Relaxed surfaces of LaSrMnTaO6 (P21)

Miller indices refer to the conventional cell with roughly a = 5.7 Å, b = 5.8 Å, c = 8.1 Å, beta = 90.1°. A slab's termination, or an adsorbate's site, needn't be the most stable one. Unless it was free, the lattice is the bulk crystal's, which may come from another functional.

A (11-1) slab (12 La, 12 Mn, 72 O, 12 Sr and 12 Ta atoms), relaxed in r2SCAN with the first 44 atoms held:
120
Lattice="9.8801 0 0 -3.3533 14.7968 0 0 0 26.4186" pbc="T T F"
Sr 0.84 0.666 11.435
Sr 2.513 4.418 11.369
Sr 4.103 8.064 11.435
Sr 5.777 11.817 11.369
O 7.2 4.149 11.782
O 0.584 11.548 11.782
O 8.693 1.885 12.215
O 2.077 9.283 12.215
O 4.54 5.44 12.395
O -2.077 12.838 12.395
Mn 7.475 0.131 12.452
O 3.857 2.071 12.54
Ta -0.779 3.8 12.464
O -0.504 5.797 12.508
Mn 0.858 7.53 12.452
O 7.121 9.47 12.54
Ta 2.485 11.198 12.464
O 2.759 13.195 12.508
O 1.022 3.446 13.1
O 4.285 10.844 13.1
La 5.784 3.264 13.521
La 7.449 7.009 13.466
La -0.833 10.663 13.521
La 0.833 14.407 13.466
O 2.331 6.635 13.732
O 5.595 14.034 13.732
O 1.609 0.454 13.811
O 4.873 7.853 13.811
O 6.386 0.967 14.131
O -0.23 8.365 14.131
Mn 2.495 2.384 14.246
Ta 4.132 6.089 14.213
Mn 5.758 9.782 14.246
Ta -2.485 13.487 14.213
O 8.361 3.782 14.273
O 1.744 11.18 14.273
O 3.583 4.202 14.706
O 6.033 5.497 14.699
O 6.847 11.601 14.706
O -0.584 12.895 14.699
Sr 9.13 1.504 14.984
Sr 0.84 5.15 15.05
Sr 2.513 8.902 14.984
Sr 4.103 12.548 15.05
Sr 4.483 4.016 8.174
Sr -2.134 11.414 8.174
O 0.584 7.083 8.383
O 3.847 14.482 8.383
O 2.066 4.724 8.638
O 5.33 12.122 8.638
O 4.798 1.543 8.771
O -1.819 8.941 8.771
O 9.477 1.29 8.961
Mn 0.898 2.988 9.003
O 7.035 4.58 8.97
Ta 2.345 6.73 8.995
O 2.86 8.688 8.961
Mn 4.161 10.386 9.002
O 0.419 11.978 8.97
Ta 5.609 14.129 8.996
O 4.22 6.201 9.27
O -2.396 13.6 9.27
La -1.063 6.103 9.749
La 2.2 13.502 9.749
La 7.388 2.448 9.822
La 0.771 9.847 9.822
O 2.295 2.172 10.181
O 5.558 9.57 10.181
Ta 4.148 1.648 10.536
O 4.748 3.514 10.474
O -0.239 3.897 10.476
Ta 7.411 9.047 10.537
O -1.869 10.913 10.474
O 3.025 11.295 10.476
Mn 5.784 5.346 10.597
Mn -0.833 12.744 10.597
O 1.89 6.71 10.784
O 5.154 14.108 10.784
O 6.861 7.126 10.968
O 0.244 14.524 10.967
O 6.014 0.989 11.123
O -0.603 8.387 11.122
O 3.929 1.219 15.387
O 7.193 8.617 15.387
O -1.207 6.338 15.832
O 2.057 13.737 15.832
O 1.211 2.76 15.879
O 4.475 10.159 15.879
Ta 5.857 0.903 16.103
O 6.094 2.877 16.073
Mn 7.473 4.553 16.118
Ta -0.76 8.301 16.103
O -0.523 10.276 16.073
Mn 0.857 11.951 16.118
O 3.853 6.483 16.22
O -2.764 13.881 16.22
O 7.639 0.395 16.638
O 1.022 7.793 16.638
La 4.36 4.12 17.062
La -2.257 11.518 17.062
La 2.696 0.259 17.158
La 5.959 7.657 17.158
O -0.843 3.767 17.503
O 2.421 11.165 17.503
Ta 0.939 3.043 17.683
O 6.316 5.464 17.727
Mn 2.485 6.949 17.677
Ta 4.202 10.442 17.683
O -0.3 12.862 17.727
Mn 5.749 14.348 17.677
O 5.017 0.744 17.825
O 1.529 5.091 17.807
O -1.6 8.143 17.825
O 4.792 12.49 17.807
O 0.433 1.219 18.097
O 3.696 8.617 18.096
O 2.777 2.697 18.172
O 6.041 10.096 18.173
Sr -0.858 5.946 18.362
Sr 2.406 13.345 18.361

A (12-1) slab (12 La, 12 Mn, 72 O, 12 Sr and 12 Ta atoms), relaxed in r2SCAN with the first 48 atoms held:
120
Lattice="9.8801 0 0 -3.3533 10.928 0 0 0 30.1062" pbc="T T F"
Sr 2.513 1.53 12.414
O 5.34 9.787 12.375
O 1.744 3.914 12.497
O 7.2 1.139 12.715
O 0.504 9.855 12.743
La 0.833 7.226 12.802
O 5.595 6.786 12.93
O 6.847 4.168 13.044
Ta 9.102 0.584 13.243
Ta 7.395 6.111 13.203
O -1.744 7.909 13.408
O -0.584 5.391 13.466
O 1.022 0.039 13.726
O 4.54 2.154 13.72
Sr 4.103 4.948 13.682
O -0.504 2.453 13.945
O 3.033 8.287 13.879
La 2.431 10.657 14.064
Mn 0.858 4.108 14.465
Mn -0.858 9.586 14.456
O 2.077 5.841 14.822
Sr 5.777 8.512 14.861
O 5.007 10.896 14.944
La 7.449 3.28 15.25
O 7.121 5.909 15.19
O 0.584 8.121 15.162
O 2.331 2.84 15.378
O 3.583 0.222 15.492
Ta 4.132 2.165 15.651
Ta 2.485 7.565 15.69
O 6.033 1.445 15.913
O 4.873 3.963 15.855
Sr 0.84 1.002 16.13
O 4.285 7.021 16.173
O -2.077 9.136 16.167
O -0.23 4.341 16.326
O 2.759 9.435 16.392
La -0.833 6.71 16.511
Mn 7.475 0.161 16.912
Mn 5.758 5.64 16.903
O 8.693 1.895 17.269
Sr 2.513 4.565 17.309
O 1.744 6.95 17.391
O 3.857 1.963 17.638
O 7.2 4.175 17.61
La 0.833 10.262 17.697
O 5.595 9.822 17.825
O 6.847 7.204 17.939
O 4.256 8.371 7.426
O 5.905 3.562 8.002
O 0.624 6.63 7.956
La 0.812 4.387 8.106
O -0.414 2.313 8.257
O 6.889 1.071 8.419
Ta 7.562 2.862 8.55
O 7.191 7.467 8.507
Ta 5.718 8.589 8.517
Sr 4.434 1.691 8.693
O 8.371 4.678 8.715
La 2.335 7.755 8.819
O 1.231 10.033 8.865
O 3.056 5.393 9.067
O 6.144 10.288 9.194
Mn -0.914 6.646 9.362
Mn 0.769 1.149 9.584
Sr 5.838 5.408 9.704
O 2.104 2.859 9.763
O 4.941 7.877 10.042
O 7.259 2.795 10.416
O 0.656 5.146 10.379
La 7.344 0.123 10.464
O -1.047 10.848 10.478
O -0.008 8.155 10.627
Ta 0.703 10.012 10.673
Ta 2.582 4.596 10.777
O 4.914 0.894 10.965
O 2.588 9.197 11.034
O 4.359 3.965 11.247
O 7.765 6.116 11.279
Sr -2.44 8.923 11.276
O -0.199 1.323 11.452
La -0.739 3.76 11.642
O 2.831 6.312 11.719
Mn 5.756 2.604 12.016
Mn 4.072 7.983 12.009
Ta -2.516 9.084 18.048
Ta -0.781 3.619 18.122
O -0.604 8.445 18.36
O -1.736 10.881 18.374
Sr 4.019 8.073 18.518
O 1.002 3.064 18.649
O 4.244 5.608 18.725
O 6.438 0.331 18.778
La 5.799 2.618 18.921
O -0.419 5.502 18.857
Mn 0.774 7.302 19.294
Mn 2.493 1.722 19.351
Sr 9.169 0.617 19.719
O 8.333 2.975 19.806
O 2.083 8.841 19.773
O 4.07 0.32 19.914
O 3.646 3.33 20.071
O 7.095 8.942 20.199
Ta 4.149 5.113 20.535
La 7.922 6.191 20.516
Ta 2.512 10.71 20.723
O 5.95 4.549 20.894
O 1.346 1.103 21.049
O 4.536 7.029 21.139
O -0.191 7.568 21.148
O 4.299 10.004 21.072
O 6.32 1.582 21.215
Sr 0.844 3.608 21.215
La -0.789 10.04 21.155
Mn 5.577 8.588 21.319
O 2.498 5.34 21.483
Mn 7.357 3.209 21.689
O -1.266 4.608 22.001
Sr 2.118 7.657 22.03
O 1.499 10.036 22.179

A (012) slab (16 La, 16 Mn, 96 O, 16 Sr and 16 Ta atoms), relaxed in r2SCAN with the first 56 atoms held:
160
Lattice="11.351 0 0 5.6699 14.0728 0 0 0 28.5821" pbc="T T F"
Ta 7.068 10.547 11.873
Ta 12.744 10.547 11.873
La 1.458 0.218 11.982
La 7.133 0.218 11.982
O 3.829 7.091 12
O 9.505 7.091 12
O 5.337 4.7 12.325
O 11.012 4.7 12.325
O 8.223 12.116 12.392
O 13.899 12.116 12.392
O 5.48 11.344 12.689
O 11.156 11.344 12.689
O 2.679 4.698 13.177
O 8.355 4.698 13.177
Sr 4.301 9.242 13.376
Sr 9.976 9.242 13.376
O 0.919 2.203 13.466
O 6.594 2.203 13.466
Ta 4.277 5.907 13.472
Ta 9.953 5.907 13.472
O 7.516 9.565 13.488
O 13.192 9.565 13.488
Mn 9.933 12.925 13.527
Mn 15.608 12.925 13.527
La 4.218 2.568 13.647
La 9.893 2.568 13.647
O 5.865 6.946 13.944
O 11.541 6.946 13.944
O 2.996 0.5 14.145
O 8.672 0.5 14.145
O 6.009 13.773 14.437
O 11.684 13.773 14.437
O 3.122 6.928 14.771
O 8.798 6.928 14.771
O 4.757 4.638 15.009
O 10.432 4.638 15.009
Sr 7.045 11.591 15.042
Sr 12.72 11.591 15.042
Mn 7.088 8.271 15.146
Mn 12.764 8.271 15.146
Ta 1.398 1.189 15.182
Ta 7.074 1.189 15.182
La 7.133 4.933 15.29
La 12.809 4.933 15.29
O 9.505 11.806 15.308
O 15.18 11.806 15.308
O 5.337 9.415 15.634
O 11.012 9.415 15.634
O 2.553 2.758 15.7
O 8.229 2.758 15.7
O 5.486 1.986 15.998
O 11.161 1.986 15.998
O 8.355 9.413 16.486
O 14.031 9.413 16.486
Sr 9.976 13.956 16.684
Sr 15.652 13.956 16.684
O 6.585 4.519 7.525
O 12.26 4.518 7.525
O 7.842 7.437 8.222
O 13.518 7.437 8.222
O 8.277 11.686 8.175
O 13.952 11.686 8.175
Sr 1.368 2.283 8.378
Sr 7.043 2.283 8.378
Ta 6.828 5.944 8.64
Ta 12.504 5.944 8.64
La 7.133 9.755 8.575
La 12.808 9.755 8.575
O 4.909 9.871 8.746
O 10.584 9.871 8.746
Mn 7.055 13.014 8.734
Mn 12.73 13.014 8.734
O 3.736 2.478 8.811
O 9.412 2.478 8.812
O 5.501 0.107 9.014
O 11.176 0.107 9.014
O 5.229 6.585 9.345
O 10.904 6.585 9.346
O 2.717 0.039 9.858
O 8.392 0.039 9.858
Mn 4.38 8.391 10.035
Mn 10.055 8.391 10.036
La 9.846 11.786 10.026
La 15.521 11.786 10.026
Ta 4.308 1.209 10.115
Ta 9.983 1.209 10.115
Sr 4.206 4.459 10.198
Sr 9.881 4.459 10.198
O 7.539 5.12 10.174
O 13.215 5.119 10.174
O 6.563 11.661 10.24
O 12.238 11.661 10.24
O 5.895 2.373 10.553
O 11.57 2.373 10.553
O 8.579 9.767 10.761
O 14.254 9.767 10.761
O 5.988 9.034 11.208
O 11.664 9.034 11.208
O 3.149 2.294 11.496
O 8.825 2.294 11.496
O 4.782 0.07 11.746
O 10.458 0.07 11.746
Mn 7.079 3.537 11.849
Mn 12.755 3.537 11.849
Sr 7.076 6.967 11.856
Sr 12.751 6.967 11.856
Ta 4.291 10.599 16.749
Ta 9.966 10.599 16.749
O 1.871 0.227 16.821
O 7.546 0.227 16.821
Mn 4.237 3.582 16.772
Mn 9.913 3.582 16.772
O 6.567 6.896 16.796
O 12.243 6.896 16.796
La 4.229 7.193 16.895
La 9.904 7.193 16.895
O 5.805 11.76 17.197
O 11.48 11.76 17.197
O 2.864 5.118 17.356
O 8.539 5.118 17.356
O 5.781 4.501 17.815
O 11.457 4.501 17.815
O 8.816 11.66 18.122
O 14.492 11.66 18.122
Sr 1.399 2.456 18.243
Sr 7.074 2.457 18.243
O 4.812 9.343 18.308
O 10.488 9.343 18.308
Mn 7.066 12.846 18.472
Mn 12.742 12.846 18.472
O 3.753 2.213 18.621
O 9.428 2.213 18.621
Ta 7.064 5.886 18.58
Ta 12.74 5.886 18.579
La 7.226 9.62 18.713
La 12.902 9.62 18.713
O 8.358 7.33 18.934
O 14.033 7.33 18.934
O 0.2 0.37 19.108
O 5.876 0.37 19.109
O 5.518 6.752 19.457
O 11.194 6.751 19.457
O 1.882 4.619 19.861
O 7.558 4.619 19.861
O 6.464 11.456 19.907
O 12.14 11.456 19.907
Ta 4.461 1.171 20.018
Ta 10.137 1.171 20.018
Sr 4.306 4.56 20.005
Sr 9.982 4.56 20.005
Mn 4.249 8.18 19.985
Mn 9.924 8.18 19.985
La 9.924 11.59 20.261
La 15.6 11.59 20.261
O 8.876 9.637 20.576
O 14.552 9.637 20.576
O 9.065 13.847 20.598
O 14.741 13.847 20.598
O 4.999 2.5 21.132
O 10.675 2.5 21.131

A (101) slab (8 La, 8 Mn, 48 O, 8 Sr and 8 Ta atoms), relaxed in r2SCAN:
80
Lattice="5.7598 0 0 0 9.8737 0 0 0 34.1938" pbc="T T F"
Mn 5.676 5.909 8.201
O 2.585 2.863 8.609
O 0.173 7.775 8.59
O 3.981 5.388 8.87
La 0.392 2.275 9.139
O 4.636 0.475 9.238
Sr 2.655 7.465 9.189
O 1.207 5.075 9.335
O 1.58 0.177 9.546
Ta 2.927 4.127 9.966
Ta 5.758 9.022 10.09
O 4.516 3.198 10.71
O 4.15 8.182 10.893
O 1.722 2.92 11.142
La 3.172 0.868 11.222
O 1.131 7.89 11.287
Sr 5.584 5.76 11.39
O 2.971 5.468 11.483
O 5.644 0.493 11.693
Mn 2.902 7.372 12.441
Mn 0.05 2.468 12.507
O 2.747 9.397 13.232
O 0.138 4.401 13.381
O 3.996 1.986 13.557
Sr 2.715 4.133 13.571
La 0.272 9.017 13.616
O 4.629 6.985 13.714
O 1.246 1.683 14.053
O 1.605 6.744 14.099
Ta 2.902 0.881 14.753
Ta 0.02 5.72 14.818
O 4.496 9.712 15.42
O 4.111 4.93 15.505
O 1.748 9.464 15.812
Sr 5.575 2.513 15.909
La 3.152 7.465 15.891
O 1.119 4.645 16.011
O 3.035 2.159 16.216
O 5.625 7.087 16.309
Mn 2.919 4.118 17.084
Mn 0.039 9.111 17.11
O 2.745 6.142 17.884
O 0.155 1.196 17.978
O 3.999 8.584 18.183
Sr 2.696 0.842 18.285
La 0.272 5.764 18.302
O 4.628 3.765 18.382
O 1.231 8.298 18.689
O 1.617 3.517 18.774
Ta 0.022 2.474 19.441
Ta 2.9 7.509 19.375
O 4.126 1.672 20.141
O 4.485 6.485 20.095
O 1.749 6.244 20.479
O 1.116 1.37 20.637
La 3.152 4.212 20.578
Sr 5.595 9.097 20.622
O 3.018 8.828 20.812
O 5.627 3.832 20.961
Mn 2.93 0.888 21.687
Mn 0.022 5.858 21.752
O 2.764 2.863 22.501
O 0.092 7.762 22.71
Sr 2.704 7.469 22.803
O 4.011 5.339 22.906
La 0.292 2.487 22.972
O 4.602 0.436 23.051
O 1.27 5.047 23.3
O 1.637 0.158 23.484
Ta 2.878 4.207 24.103
Ta 0.048 9.102 24.228
O 4.46 3.179 24.647
O 4.088 8.154 24.858
O 1.756 2.88 24.956
Sr 5.535 5.765 25.005
La 3.272 1.081 25.055
O 1.101 7.842 25.324
O 5.465 0.493 25.585
O 3.053 5.454 25.604
Mn 2.797 7.32 25.992

A (10-2) slab (16 La, 16 Mn, 96 O, 16 Sr and 16 Ta atoms), relaxed in r2SCAN:
160
Lattice="5.7598 0 0 0 27.8793 0 0 0 29.7598" pbc="T T F"
O 2.836 8.668 7.828
O 2.836 22.608 7.828
O 1.574 12.384 8.767
O 4.395 12.649 8.83
O 1.574 26.323 8.767
O 4.394 26.588 8.83
O 3.341 5.709 9.013
La 3.083 10.863 9.026
O 3.341 19.649 9.013
La 3.083 24.803 9.027
Mn 2.908 -0.002 9.161
Sr 2.697 3.43 9.16
Ta 2.819 7.481 9.201
Mn 2.909 13.937 9.161
Sr 2.697 17.369 9.16
Ta 2.819 21.421 9.201
O 0.296 3.876 9.483
O 0.296 17.815 9.483
O 1.308 1.278 9.689
O 1.309 15.218 9.689
O 4.145 1.633 9.914
O 4.145 15.572 9.913
O 1.255 7.676 10.212
O 1.255 21.615 10.212
O 4.099 8.131 10.389
O 4.099 22.071 10.389
La 0.164 12.847 10.485
La 0.163 26.786 10.485
Ta 0.033 2.367 10.595
Ta 0.033 16.306 10.595
Sr 5.433 5.824 10.767
Sr 5.433 19.763 10.767
Mn 0.012 9.331 10.991
Mn 0.012 23.27 10.991
O 1.703 10.551 11.146
O 1.703 24.491 11.146
O 2.774 13.195 11.167
O 2.773 27.135 11.167
O 4.463 10.925 11.311
O 4.462 24.864 11.311
O 1.645 3.115 11.801
O 1.646 17.055 11.801
O 4.572 3.544 11.891
O 4.573 17.484 11.891
O 5.629 0.984 12.114
O 5.629 14.924 12.114
La 3.129 1.211 12.393
Ta 2.871 11.635 12.408
La 3.129 15.151 12.392
Ta 2.871 25.575 12.408
Sr 2.666 8.159 12.537
Sr 2.666 22.098 12.537
Mn 2.885 4.643 12.591
Mn 2.885 18.583 12.59
O 1.147 5.85 12.847
O 0.106 8.487 12.844
O 1.147 19.79 12.847
O 0.106 22.427 12.844
O 4.132 6.24 13.058
O 4.132 20.179 13.057
O 1.293 12.355 13.307
O 1.293 26.295 13.307
O 4.052 12.771 13.514
O 4.051 26.711 13.515
O 3.027 10.208 13.758
O 3.027 24.147 13.758
La 0.224 3.373 13.868
La 0.225 17.312 13.868
Ta 5.742 6.933 14.008
Mn 0.028 13.895 13.994
Ta 5.742 20.872 14.008
Mn 0.027 27.835 13.995
Sr 5.544 10.575 14.161
Sr 5.544 24.515 14.161
O 1.677 1.35 14.443
O 1.677 15.289 14.443
O 2.694 3.908 14.493
O 2.694 17.848 14.493
O 4.433 1.674 14.682
O 4.433 15.614 14.681
O 1.553 7.573 15.078
O 1.553 21.513 15.078
O 5.574 5.34 15.267
O 4.557 7.898 15.317
O 5.574 19.279 15.267
O 4.557 21.838 15.317
Sr 2.664 12.612 15.598
Sr 2.664 26.552 15.599
Ta 2.862 2.315 15.752
Mn 2.907 9.292 15.765
Ta 2.862 16.255 15.752
Mn 2.907 23.231 15.765
La 3.104 5.875 15.892
La 3.104 19.815 15.892
O 0.147 12.98 16.002
O 0.147 26.92 16.002
O 1.172 10.417 16.245
O 1.172 24.356 16.245
O 4.173 10.832 16.453
O 4.173 24.772 16.453
O 1.252 3.008 16.702
O 1.252 16.948 16.702
O 2.986 0.76 16.916
O 4.027 3.398 16.913
O 2.986 14.7 16.916
O 4.027 17.337 16.913
Sr 5.545 1.089 17.223
Mn 0.005 4.605 17.169
Sr 5.546 15.029 17.223
Mn 0.005 18.544 17.169
La 0.249 8.037 17.368
Ta 5.751 11.552 17.352
La 0.249 21.976 17.367
Ta 5.75 25.492 17.352
O 2.749 8.263 17.645
O 2.749 22.203 17.645
O 1.693 5.704 17.869
O 1.692 19.643 17.869
O 4.526 6.132 17.959
O 4.525 20.072 17.959
O 1.583 12.263 18.449
O 1.582 26.202 18.449
O 5.654 9.993 18.593
O 4.583 12.636 18.614
O 5.653 23.932 18.592
O 4.583 26.576 18.614
Mn 2.892 13.857 18.769
Mn 2.892 27.796 18.769
Sr 2.554 3.424 18.993
Sr 2.553 17.364 18.992
Ta 2.913 6.881 19.165
Ta 2.913 20.821 19.164
La 3.043 10.341 19.275
La 3.043 24.28 19.274
O 1.219 1.116 19.371
O 1.22 15.056 19.371
O 4.135 1.572 19.548
O 4.135 15.512 19.548
O 1.265 7.615 19.847
O 1.265 21.555 19.846
O 4.189 7.97 20.071
O 4.188 21.909 20.07
O 3.176 5.372 20.277
O 3.176 19.312 20.277
Ta 5.699 1.766 20.558
Sr 5.577 5.818 20.6
Mn 0.029 9.25 20.599
Ta 5.699 15.706 20.558
Sr 5.577 19.758 20.599
Mn 0.028 23.19 20.598
O 0.462 3.538 20.747
La 0.203 12.324 20.733
O 0.462 17.478 20.747
La 0.203 26.264 20.733
O 1.515 10.539 20.93
O 1.514 24.478 20.93
O 4.454 10.804 20.993
O 4.454 24.743 20.992
O 5.716 0.579 21.932
O 5.716 14.519 21.932

A (110) slab (12 La, 12 Mn, 72 O, 12 Sr and 12 Ta atoms, net moment 0.5 μB), relaxed in r2SCAN with the first 40 atoms held:
120
Lattice="11.4309 0 0 -0.0039 11.4364 0 0 0 26.3138" pbc="T T F"
Sr 4.992 0.708 11.863
O 7.875 1.32 11.937
Sr 2.191 3.531 11.929
Sr 10.706 6.426 11.863
O 2.157 7.038 11.937
Sr 7.904 9.249 11.929
O 2.487 0.711 11.953
O 8.201 6.429 11.953
O 4.99 3.184 12.135
O 10.116 3.575 12.126
O 10.704 8.902 12.135
O 4.399 9.294 12.126
La 10.484 0.932 12.186
La 7.674 3.762 12.242
La 4.767 6.651 12.186
La 1.956 9.48 12.242
O 6.105 5.225 13.596
O 0.388 10.943 13.596
O 0.743 2.504 13.677
O 3.358 4.864 13.702
O 6.456 8.222 13.677
O 9.072 10.583 13.702
O 0.263 5.304 13.846
O 5.976 11.022 13.846
Ta 4.86 3.66 14.046
Ta 10.573 9.378 14.046
Mn 2.042 0.839 14.07
Mn 7.732 0.805 14.076
Ta 10.645 3.686 14.077
Mn 2.015 6.523 14.076
Mn 7.756 6.558 14.07
Ta 4.927 9.404 14.077
O 9.556 1.964 14.309
O 3.839 7.682 14.309
O 6.557 2.603 14.371
O 8.937 4.719 14.365
O 0.839 8.321 14.371
O 3.22 10.437 14.365
O 3.686 2.167 14.451
O 9.4 7.885 14.451
O 11.21 3.433 7.897
O 5.134 4.25 7.92
O 5.498 9.158 7.888
Sr 7.975 9.343 7.939
O 10.834 9.992 7.946
Sr 5.323 0.184 8.026
O 7.887 0.356 8.02
Sr 2.228 3.649 7.993
Sr 11.023 5.916 7.967
O 2.176 6.082 8.025
O 1.621 0.604 8.078
O 7.308 6.333 8.094
La 10.654 0.997 8.244
La 7.364 3.848 8.246
La 4.931 6.707 8.245
La 1.624 9.551 8.238
O 8.941 2.407 9.523
O 3.218 8.129 9.522
O 6.226 1.98 9.573
O 9.369 5.337 9.616
O 0.499 7.692 9.572
O 3.659 11.047 9.636
O 3.144 2.435 9.825
O 8.846 8.163 9.821
Ta 2.148 0.792 10.045
Ta 7.798 0.826 9.99
Mn 10.646 3.628 10.021
Ta 2.073 6.546 9.987
Ta 7.858 6.52 10.044
Mn 4.929 9.332 10.029
Mn 4.878 3.64 10.057
Mn 10.584 9.363 10.06
O 3.746 5.48 10.25
O 0.403 1.78 10.284
O 6.744 4.783 10.275
O 0.885 5.004 10.265
O 6.109 7.503 10.293
O 1.031 10.498 10.273
O 6.584 10.736 10.267
O 9.456 11.199 10.26
O 4.929 4.195 15.949
O 10.642 9.913 15.949
O 10.995 3.632 15.989
O 5.277 9.35 15.989
O 7.643 0.396 16.107
O 1.636 0.883 16.089
Sr 2.118 3.594 16.074
O 1.926 6.114 16.107
O 7.35 6.601 16.089
Sr 7.831 9.312 16.074
Sr 4.911 0.733 16.151
Sr 10.624 6.451 16.152
La 10.541 0.907 16.44
La 7.642 3.724 16.368
La 4.824 6.625 16.439
La 1.925 9.442 16.368
O 9.025 2.255 17.725
O 3.308 7.973 17.724
O 3.368 2.247 17.834
O 6.334 2.196 17.768
O 9.105 5.187 17.756
O 0.617 7.914 17.768
O 9.082 7.965 17.834
O 3.387 10.905 17.757
Ta 7.643 0.702 17.948
Ta 1.994 0.882 17.935
Ta 1.925 6.42 17.947
Ta 7.707 6.6 17.935
Mn 4.843 3.7 18.069
Mn 10.625 3.727 18.105
O 6.434 5.096 18.102
Mn 4.908 9.445 18.105
Mn 10.556 9.419 18.069
O 0.717 10.814 18.102
O 0.54 2.111 18.216
O 3.486 5.3 18.16
O 6.254 7.83 18.215
O 9.199 11.018 18.16
O 0.612 5.171 18.373
O 6.326 10.889 18.373

A (120) slab (16 La, 16 Mn, 96 O, 16 Sr and 16 Ta atoms), relaxed in r2SCAN with the first 66 atoms held:
160
Lattice="12.7288 0 0 -0.0099 16.1669 0 0 0 25.8324" pbc="T T F"
O 1.052 1.58 11.11
O 1.047 9.664 11.11
O 0.997 6.484 11.291
O 0.992 14.568 11.291
O 9.391 0.07 11.389
O 7.084 1.604 11.434
O 6.904 6.508 11.368
O 9.386 8.154 11.389
O 7.079 9.688 11.434
O 6.899 14.591 11.368
Sr 2.597 4.052 11.55
Sr 2.592 12.135 11.55
Ta 9.033 2.057 11.744
Ta 9.029 10.141 11.744
Mn 9.023 6.044 11.767
Mn 9.018 14.127 11.767
O 10.957 2.267 12.026
La 2.723 8.079 11.992
O 10.952 10.351 12.026
La 2.718 16.163 11.992
O 8.69 3.943 12.057
O 11.135 5.786 12.059
O 8.685 12.026 12.057
O 11.13 13.869 12.059
O 4.25 5.821 12.199
O 4.245 13.905 12.199
O 4.172 2.303 12.364
O 4.167 10.386 12.364
Sr 6.347 4.037 12.876
Sr 6.342 12.121 12.876
O 0.552 4.146 12.956
Ta 0.097 6.032 13.048
O 0.547 12.23 12.956
Ta 0.092 14.115 13.048
Mn 0.122 2.045 13.055
O 12.327 8.019 13.126
Mn 0.117 10.129 13.055
O 12.322 16.102 13.126
La 6.631 0.01 13.241
La 6.626 8.093 13.241
O 8.719 1.581 13.678
O 8.714 9.665 13.678
O 1.843 6.509 13.936
O 8.665 6.485 13.86
O 1.838 14.592 13.936
O 8.66 14.568 13.86
O 4.33 0.071 13.957
O 2.023 1.605 14.002
O 4.325 8.154 13.957
O 2.018 9.688 14.002
Sr 10.265 4.052 14.118
Sr 10.26 12.136 14.118
Ta 3.972 2.058 14.312
Mn 3.962 6.045 14.335
Ta 3.967 10.141 14.312
Mn 3.957 14.128 14.335
O 5.896 2.268 14.594
O 3.629 3.944 14.625
O 6.074 5.787 14.628
La 10.39 8.08 14.56
O 5.891 10.352 14.594
O 3.624 12.027 14.625
O 6.069 13.87 14.628
La 10.385 16.164 14.56
O 11.917 5.822 14.767
O 11.912 13.906 14.767
O 9.349 5.151 6.911
O 9.344 13.234 6.911
Mn 10.316 1.885 7.997
Mn 10.311 9.968 7.997
Ta 10.148 6.213 8.116
O 9.639 8.019 8.066
Ta 10.143 14.297 8.116
O 9.634 16.102 8.066
La 4.138 0.151 8.357
La 4.133 8.234 8.357
O 1.682 0.19 8.536
O 1.677 8.274 8.536
O 6.058 1.57 8.604
O 6.053 9.653 8.604
Sr 7.519 3.932 8.663
O 5.973 6.579 8.729
Sr 7.514 12.015 8.663
O 5.968 14.662 8.729
O 11.94 6.124 8.796
O 11.935 14.208 8.797
O 12.064 1.702 9.048
O 12.059 9.785 9.048
Mn 1.339 6.065 9.199
Mn 1.334 14.148 9.199
Ta 1.301 1.959 9.291
Ta 1.296 10.043 9.291
O 1.093 3.885 9.37
O 1.088 11.969 9.37
La 7.58 0.098 9.498
O 3.226 2.123 9.461
La 7.575 8.181 9.498
O 3.221 10.207 9.461
O 9.217 5.66 9.621
O 3.376 6.077 9.55
O 9.212 13.743 9.621
O 3.371 14.16 9.55
O 9.193 2.327 9.748
O 9.188 10.41 9.748
Sr 11.471 4.006 10.324
Sr 11.466 12.089 10.324
O 5.644 4.177 10.353
O 5.639 12.26 10.353
Mn 5.177 2.147 10.484
Ta 5.153 6.019 10.463
Mn 5.172 10.231 10.484
Ta 5.148 14.103 10.463
O 4.744 -0.001 10.645
O 4.739 8.082 10.645
La 11.638 8.072 10.754
La 11.633 16.156 10.754
O 11.819 2.321 14.847
O 11.814 10.404 14.847
O 8.144 4.098 15.428
O 8.139 12.181 15.428
Sr 1.345 4.131 15.646
O 7.34 7.996 15.609
Sr 1.34 12.215 15.646
O 7.335 16.079 15.609
Mn 7.787 1.988 15.698
Ta 7.814 6.023 15.653
Mn 7.782 10.072 15.698
Ta 7.809 14.107 15.653
La 1.737 7.998 16.065
La 1.732 16.082 16.065
O 3.74 1.61 16.242
O 3.735 9.693 16.242
O 9.662 6.229 16.395
O 3.713 6.722 16.444
O 9.657 14.313 16.395
O 3.708 14.806 16.444
O 11.795 0.047 16.515
O 11.79 8.13 16.515
Sr 5.285 4.069 16.595
Sr 5.28 12.153 16.595
O 9.723 1.817 16.697
Ta 11.662 2.127 16.691
O 9.719 9.901 16.697
Ta 11.657 10.211 16.691
Mn 11.619 6.101 16.761
Mn 11.614 14.184 16.761
La 5.443 0.161 16.943
La 5.438 8.245 16.943
O 0.657 6.041 17.023
O 0.652 14.124 17.023
O 0.768 2.072 17.114
O 11.332 4.011 17.101
O 0.763 10.155 17.114
O 11.327 12.095 17.101
O 6.943 5.773 17.34
O 6.938 13.857 17.34
O 6.683 2.268 17.43
O 6.678 10.351 17.43
Sr 8.788 3.834 17.784
Sr 8.783 11.918 17.784
